Relaxed structures from a DFT study of gaseous Hf(OMe)4(OH2); name: aquatetramethoxohafnium

They can include metastable forms and fragments. An ion may have rearranged or come apart. Learned potentials proposed many of the starting structures.

The neutral form of Hf(OMe)4(OH2) (4 C, 14 H, 1 Hf and 5 O atoms, singlet), relaxed in ωB97X-D3(BJ):
24
pbc="F F F"
Hf 0.212 -0.046 -0.158
C -1.699 0.59 2.467
O -1.032 0.314 1.275
H -0.985 0.716 3.301
H -2.291 1.518 2.379
H -2.391 -0.231 2.728
C 3.348 -0.035 0.784
O 1.958 0.021 0.69
H 3.756 0.925 1.147
H 3.662 -0.825 1.49
H 3.805 -0.252 -0.199
C -1.03 2.583 -1.382
O -0.229 1.431 -1.425
H -1.738 2.597 -2.23
H -0.408 3.495 -1.446
H -1.619 2.638 -0.447
C -1.346 -2.784 -0.313
O -0.417 -1.837 -0.771
H -2.061 -3.047 -1.114
H -1.927 -2.405 0.548
H -0.836 -3.713 0.002
O 1.391 -0.521 -2.201
H 0.982 0.197 -2.713
H 0.895 -1.329 -2.414

The cation of Hf(OMe)4(OH2) (4 C, 14 H, 1 Hf and 5 O atoms, charge +1, doublet), relaxed in ωB97X-D3(BJ):
24
pbc="F F F"
Hf 0.128 -0.183 -0.395
C -0.908 0.842 2.523
O -0.77 -0.222 1.666
H -1.94 0.808 2.935
H -0.273 0.626 3.412
H -0.669 1.816 2.072
C 2.947 -0.565 1.324
O 1.787 -0.343 0.558
H 2.675 -0.918 2.332
H 3.578 -1.331 0.847
H 3.525 0.368 1.419
C -1.058 2.853 -1.003
O -0.513 1.591 -0.69
H -0.791 3.587 -0.226
H -2.156 2.789 -1.074
H -0.662 3.206 -1.968
C -1.825 -2.757 -1.13
O -0.967 -1.656 -0.929
H -2.649 -2.478 -1.805
H -2.249 -3.086 -0.168
H -1.267 -3.598 -1.573
O 1.174 -0.371 -2.389
H 2.033 -0.016 -2.656
H 0.851 -0.961 -3.084

The anion of Hf(OMe)4(OH2) (4 C, 14 H, 1 Hf and 5 O atoms, charge -1, doublet), relaxed in ωB97X-D3(BJ):
24
pbc="F F F"
Hf -0.061 0.047 -0.127
C -1.116 0.346 2.854
O -1.211 0.234 1.473
H -0.062 0.439 3.184
H -1.665 1.236 3.222
H -1.55 -0.54 3.361
C 3.017 0.162 0.881
O 1.627 0.24 0.865
H 3.368 -0.404 1.766
H 3.406 -0.343 -0.023
H 3.47 1.171 0.924
C -0.979 2.517 -2.146
O -0.641 1.571 -1.189
H -0.625 2.215 -3.15
H -0.526 3.499 -1.91
H -2.077 2.652 -2.2
C -1.72 -2.643 -0.186
O -0.75 -1.747 -0.631
H -2.466 -2.842 -0.98
H -2.26 -2.254 0.699
H -1.263 -3.613 0.091
O 1.337 -0.594 -1.871
H 0.987 -1.35 -2.382
H 1.759 -0.001 -2.524

The neutral form of Hf(OMe)3(OH2) (3 C, 11 H, 1 Hf and 4 O atoms, doublet), relaxed in ωB97X-D3(BJ):
19
pbc="F F F"
Hf -0.632 -0.279 -0.15
C 0.229 2.611 -1.523
O -0.115 1.39 -0.944
H -0.47 2.867 -2.338
H 1.249 2.572 -1.943
H 0.196 3.423 -0.774
C -0.687 1.009 2.776
O -0.93 0.039 1.793
H -0.381 1.976 2.335
H -1.597 1.186 3.378
H 0.114 0.682 3.464
C 1.495 -2.058 -1.799
O 0.392 -1.747 -0.995
H 2.329 -2.453 -1.19
H 1.866 -1.173 -2.349
H 1.226 -2.829 -2.543
O -1.672 -2.244 0.692
H -1.59 -2.045 1.64
H -1.023 -2.928 0.469

The cation of Hf(OMe)3(OH2) (3 C, 11 H, 1 Hf and 4 O atoms, charge +1, singlet), relaxed in ωB97X-D3(BJ):
19
pbc="F F F"
Hf -0.031 -0.244 -0.284
C -2.973 -0.123 1.2
O -1.759 -0.253 0.484
H -2.854 -0.528 2.216
H -3.767 -0.681 0.679
H -3.26 0.937 1.261
C 2.224 -1.488 1.775
O 1.278 -1.048 0.817
H 2.728 -2.392 1.403
H 1.716 -1.722 2.723
H 2.974 -0.702 1.947
C 0.865 2.728 -1.392
O 0.484 1.404 -1.062
H 0.054 3.427 -1.133
H 1.066 2.793 -2.472
H 1.776 3.004 -0.839
O -0.157 -1.503 -2.119
H 0.019 -1.169 -3.013
H -0.384 -2.443 -2.191

The anion of Hf(OMe)3(OH2) (3 C, 11 H, 1 Hf and 4 O atoms, charge -1, singlet), relaxed in ωB97X-D3(BJ):
19
pbc="F F F"
Hf 0.347 -0.017 0.067
C -0.646 -2.493 -1.809
O -0.635 -1.326 -1.055
H -1.681 -2.863 -1.952
H -0.072 -3.305 -1.319
H -0.208 -2.33 -2.813
C -1.26 2.488 1.374
O -0.989 1.334 0.648
H -1.671 2.245 2.374
H -2.006 3.119 0.85
H -0.354 3.107 1.526
C 3.573 -0.044 0.865
O 2.231 -0.011 0.543
H 4.199 -0.222 -0.032
H 3.793 -0.849 1.594
H 3.905 0.913 1.315
O -3.246 0.099 -0.83
H -2.723 0.689 -0.26
H -2.555 -0.534 -1.087
